Relaxed surfaces of NbGa2Al (I-4m2)

Miller indices refer to the conventional cell with roughly a = 3.8 Å, c = 8.7 Å. A slab's termination, or an adsorbate's site, needn't be the most stable one. Unless it was free, the lattice is the bulk crystal's, which may come from another functional.

A (112) slab with C added as an adsorbate (4 Al, 1 C, 8 Ga and 4 Nb atoms), relaxed in RPBE with the first 8 atoms held:
17
Lattice="5.1856 0 0 0 5.4472 0 0 0 21.733" pbc="T T F"
Ga 0.03 2.704 5.809
Ga 2.594 4.15 6.125
Al 2.592 1.321 6.164
Nb 5.135 5.44 6.261
Ga 1.12 1.379 8.439
Nb 3.743 2.72 8.407
Al 1.127 4.081 8.435
Ga 3.694 5.441 8.495
Ga 2.418 2.784 10.723
Al 4.891 1.366 10.758
Nb 2.301 0.057 10.856
Ga 4.945 4.091 10.862
Nb 1.149 2.218 12.959
C 2.228 0.443 13.097
Al 3.219 4.107 13.124
Ga 3.875 1.54 13.525
Ga 0.55 4.877 13.698

A (112) slab with C added as an adsorbate (4 Al, 1 C, 8 Ga and 4 Nb atoms), relaxed in RPBE with the first 8 atoms held:
17
Lattice="5.1856 0 0 0 5.4472 0 0 0 21.733" pbc="T T F"
Ga 0.03 2.704 5.809
Ga 2.594 4.15 6.125
Al 2.592 1.321 6.164
Nb 5.135 5.44 6.261
Ga 1.12 1.379 8.439
Nb 3.743 2.72 8.407
Al 1.127 4.081 8.435
Ga 3.694 5.441 8.495
Ga 2.383 2.692 10.722
Al 4.941 1.321 10.848
Ga 4.932 4.08 10.771
Nb 2.336 5.419 10.836
Ga 3.411 1.517 13.113
Nb 0.943 2.893 13.056
Al 3.444 4.161 13.137
Ga 0.882 0.299 13.673
C 5.093 4.075 14.208

A (112) slab with C added as an adsorbate (4 Al, 1 C, 8 Ga and 4 Nb atoms), relaxed in RPBE with the first 8 atoms held:
17
Lattice="5.1856 0 0 0 5.4472 0 0 0 21.733" pbc="T T F"
Ga 0.03 2.704 5.809
Ga 2.594 4.15 6.125
Al 2.592 1.321 6.164
Nb 5.135 5.44 6.261
Ga 1.12 1.379 8.439
Nb 3.743 2.72 8.407
Al 1.127 4.081 8.435
Ga 3.694 5.441 8.495
Al 4.955 1.339 10.708
Nb 2.341 0.012 10.836
Ga 2.423 2.741 10.802
Ga 4.951 4.114 10.823
Ga 3.604 1.318 13.046
Nb 0.933 2.74 13.054
Al 3.552 4.04 13.228
Ga 0.968 0.137 13.778
C 1.878 3.871 14.317

A (112) slab (4 Al, 8 Ga and 4 Nb atoms), relaxed in RPBE with the first 8 atoms held:
16
Lattice="5.1856 0 0 0 5.4472 0 0 0 21.733" pbc="T T F"
Ga 0.03 2.704 5.809
Ga 2.594 4.15 6.125
Al 2.592 1.321 6.164
Nb 5.135 5.44 6.261
Ga 1.12 1.379 8.439
Nb 3.743 2.72 8.407
Al 1.127 4.081 8.435
Ga 3.694 5.441 8.495
Ga 2.39 2.716 10.74
Al 4.956 1.356 10.8
Ga 4.961 4.1 10.796
Nb 2.339 5.442 10.824
Nb 0.943 2.716 12.98
Ga 3.487 1.424 13.109
Al 3.485 4.042 13.068
Ga 0.874 5.427 13.42
